Relaxed structures from a DFT study of one Pt atom on free-standing monolayer 1H-MoSe2 with O in place of one Se of the upper face

They can include metastable forms and reference structures, such as a clean host or a free molecule. Learned potentials proposed many of the starting structures, and made any amorphous part.

A slab (Mo27OPtSe53), relaxed in r2SCAN+rVV10:
82
Lattice="14.8664 8.5831 0 -14.8664 8.5831 0 0 0 17" pbc="T T F"
Se 0.391 16.718 6.524
Se -1.789 3.524 6.711
Se 1.71 2.821 6.897
Se 11.331 8.399 6.901
Se -11.365 8.477 6.926
Se -3.357 6.036 7.013
Se 0.032 5.976 6.985
Se 8.071 8.45 6.999
Se 1.798 14.132 7.005
Se -6.553 5.705 7.109
Se 3.292 5.714 7.07
Se 6.541 5.65 7.099
Se 4.921 8.545 7.118
Se -8.194 8.552 7.099
Se 1.673 8.648 7.106
Se -4.964 8.676 7.137
Se -1.645 8.719 7.111
Se 10.014 11.338 7.097
Se -9.896 11.402 7.054
Se -6.623 11.428 7.122
Se 3.372 11.394 7.104
Se 6.662 11.395 7.103
Se -3.301 11.48 7.128
Se 0.025 11.456 7.102
Se -5.048 14.219 7.072
Se 5.067 14.227 7.065
Se -1.615 14.294 7.057
Pt -0.604 1.561 7.25
Mo -2.82 1.676 8.445
Mo 0.007 4.014 8.513
Mo -13.14 9.275 8.451
Mo 0.197 15.238 8.592
Mo 3.279 3.749 8.667
Mo -3.282 4.191 8.671
Mo 1.658 6.722 8.73
Mo -1.648 6.804 8.73
Mo 9.666 9.265 8.68
Mo -9.896 9.489 8.708
Mo 8.321 12.357 8.742
Mo -3.369 15.177 8.672
Mo 3.391 15.202 8.664
Mo -8.211 6.642 8.755
Mo 4.918 6.625 8.762
Mo 8.177 6.617 8.751
Mo -4.961 6.766 8.784
Mo 3.32 9.528 8.786
Mo 6.587 9.478 8.767
Mo -6.619 9.555 8.796
Mo -3.298 9.604 8.8
Mo 0.026 9.588 8.781
Mo -8.3 12.348 8.763
Mo 1.716 12.346 8.753
Mo -4.981 12.389 8.784
Mo -1.614 12.425 8.758
Mo 5.017 12.354 8.76
O 0.283 16.915 9.46
Se 1.503 2.676 10.128
Se -1.609 3.014 10.186
Se 11.597 8.567 10.231
Se 0.01 5.746 10.339
Se -11.608 8.534 10.305
Se 10.058 11.333 10.252
Se -1.551 14.445 10.304
Se 3.247 5.627 10.374
Se -6.571 5.679 10.417
Se 6.546 5.656 10.428
Se 9.891 5.722 10.409
Se 4.936 8.529 10.436
Se -8.283 8.555 10.416
Se 1.662 8.587 10.435
Se -1.625 8.655 10.44
Se -9.997 11.386 10.375
Se 3.358 11.435 10.439
Se 6.68 11.41 10.413
Se -3.276 11.516 10.445
Se 0.031 11.492 10.434
Se 1.72 14.308 10.35
Se 4.989 14.28 10.392
Se -3.287 5.891 10.464
Se 8.163 8.478 10.476
Se -4.964 8.65 10.463
Se -6.644 11.449 10.452

A slab (Mo27OPtSe53), relaxed in r2SCAN+rVV10:
82
Lattice="14.8664 8.5831 0 -14.8664 8.5831 0 0 0 17" pbc="T T F"
Se -0.001 16.455 6.315
Pt -0.001 1.544 6.557
Se -1.867 2.967 7.12
Se 1.865 2.967 7.12
Se -11.504 8.597 7.2
Se 11.502 8.598 7.2
Se -1.711 14.199 7.216
Se 1.709 14.198 7.216
Se -9.874 5.706 7.3
Se -0.001 5.748 7.271
Se 9.872 5.706 7.3
Se -3.346 5.765 7.333
Se 3.344 5.765 7.333
Se -8.238 8.593 7.338
Se -1.662 8.587 7.346
Se 1.66 8.587 7.346
Se 8.236 8.593 7.338
Se -3.317 11.417 7.339
Se -0.001 11.403 7.318
Se 3.315 11.417 7.339
Se -9.853 11.475 7.33
Se 9.851 11.475 7.33
Se -6.613 5.736 7.36
Se 6.611 5.736 7.36
Se -4.965 8.593 7.371
Se 4.963 8.593 7.371
Se -6.6 11.447 7.359
Se 6.598 11.447 7.359
Mo -1.618 0.958 8.718
Mo 1.615 0.957 8.718
Mo -0.001 15.331 8.674
Mo -0.001 3.749 8.804
Mo -11.58 6.691 8.872
Mo 11.577 6.691 8.872
Mo -6.628 3.829 9.017
Mo -3.34 3.842 8.973
Mo 3.338 3.842 8.973
Mo 6.626 3.829 9.017
Mo -8.274 6.689 8.998
Mo -4.967 6.687 9.025
Mo -1.662 6.663 8.975
Mo 1.66 6.663 8.975
Mo 4.965 6.687 9.025
Mo 8.272 6.689 8.998
Mo -9.924 9.547 8.952
Mo -6.615 9.548 9.024
Mo -3.303 9.537 9.021
Mo -0.001 9.526 9.002
Mo 3.301 9.537 9.021
Mo 6.612 9.548 9.024
Mo 9.922 9.547 8.952
Mo -4.942 12.408 8.998
Mo -1.643 12.387 8.96
Mo 1.641 12.387 8.961
Mo 4.939 12.408 8.998
O -0.001 0.025 9.521
Se -1.606 2.746 10.47
Se 1.604 2.746 10.47
Se -11.703 8.6 10.51
Se 11.701 8.6 10.51
Se -1.558 14.427 10.489
Se 1.556 14.427 10.489
Se -0.001 5.605 10.553
Se -9.983 5.767 10.613
Se 9.981 5.767 10.613
Se -9.921 11.433 10.642
Se 9.919 11.433 10.642
Se -0.001 11.462 10.642
Se -6.634 5.737 10.676
Se -3.292 5.711 10.66
Se 3.29 5.711 10.66
Se 6.632 5.737 10.676
Se -8.309 8.598 10.653
Se -4.961 8.595 10.685
Se -1.643 8.555 10.659
Se 1.641 8.555 10.659
Se 4.959 8.594 10.685
Se 8.307 8.598 10.653
Se -6.589 11.465 10.676
Se -3.276 11.474 10.658
Se 3.274 11.474 10.658
Se 6.586 11.465 10.676

A slab (Mo27OPtSe53), relaxed in r2SCAN+rVV10:
82
Lattice="14.8664 8.5831 0 -14.8664 8.5831 0 0 0 17" pbc="T T F"
Pt -1.685 0.984 6.144
Se -14.664 8.478 7.096
Se -1.653 3.054 7.345
Se 11.404 8.504 7.344
Se 1.692 2.866 7.433
Se -1.626 14.284 7.432
Se -4.976 2.884 7.477
Se -9.893 5.722 7.509
Se -6.607 5.741 7.532
Se 3.318 5.733 7.523
Se 6.606 5.726 7.53
Se -3.316 5.763 7.508
Se 0.025 5.777 7.484
Se -11.518 8.599 7.461
Se -8.247 8.592 7.533
Se -4.954 8.598 7.543
Se -1.647 8.598 7.53
Se 1.667 8.599 7.536
Se 4.953 8.59 7.544
Se 8.226 8.59 7.508
Se -6.605 11.439 7.536
Se -3.297 11.442 7.522
Se 0.015 11.434 7.511
Se 3.312 11.446 7.532
Se -9.885 11.453 7.512
Se 6.6 11.45 7.532
Se -4.982 14.272 7.484
Se 1.67 14.275 7.461
Mo -1.537 0.898 8.901
Mo -13.296 9.488 9.015
Mo 0.011 15.371 9.015
Mo -3.309 3.814 9.12
Mo 0.033 3.819 9.081
Mo 3.307 3.797 9.148
Mo -11.574 6.693 9.125
Mo 9.917 9.558 9.12
Mo -1.626 12.42 9.147
Mo -3.282 15.244 9.08
Mo -6.602 3.822 9.173
Mo 6.614 3.82 9.189
Mo -8.265 6.686 9.188
Mo -4.95 6.685 9.192
Mo -1.641 6.675 9.167
Mo 1.66 6.681 9.179
Mo 4.96 6.678 9.194
Mo 8.275 6.683 9.167
Mo -9.92 9.549 9.168
Mo -6.607 9.543 9.202
Mo -3.294 9.548 9.194
Mo 0.008 9.545 9.189
Mo 3.308 9.55 9.202
Mo 6.611 9.544 9.192
Mo -4.946 12.404 9.178
Mo 1.646 12.415 9.168
Mo 4.953 12.414 9.188
O -0.024 0.024 9.965
Se -1.594 2.731 10.655
Se 1.605 2.769 10.741
Se 11.715 8.614 10.654
Se -1.587 14.408 10.74
Se -4.921 2.852 10.801
Se 4.94 2.862 10.832
Se -6.608 5.724 10.843
Se -3.282 5.689 10.82
Se 0.007 5.675 10.803
Se 3.297 5.692 10.832
Se 6.629 5.734 10.842
Se -9.947 5.754 10.827
Se 9.965 5.756 10.803
Se -11.671 8.605 10.764
Se -8.285 8.593 10.847
Se -1.642 8.575 10.842
Se 8.308 8.597 10.82
Se -3.272 11.481 10.831
Se 0.001 11.474 10.832
Se 3.291 11.478 10.847
Se 6.615 11.46 10.843
Se 1.587 14.404 10.763
Se -4.946 8.59 10.856
Se 1.654 8.582 10.851
Se 4.963 8.587 10.856
Se -6.595 11.46 10.851
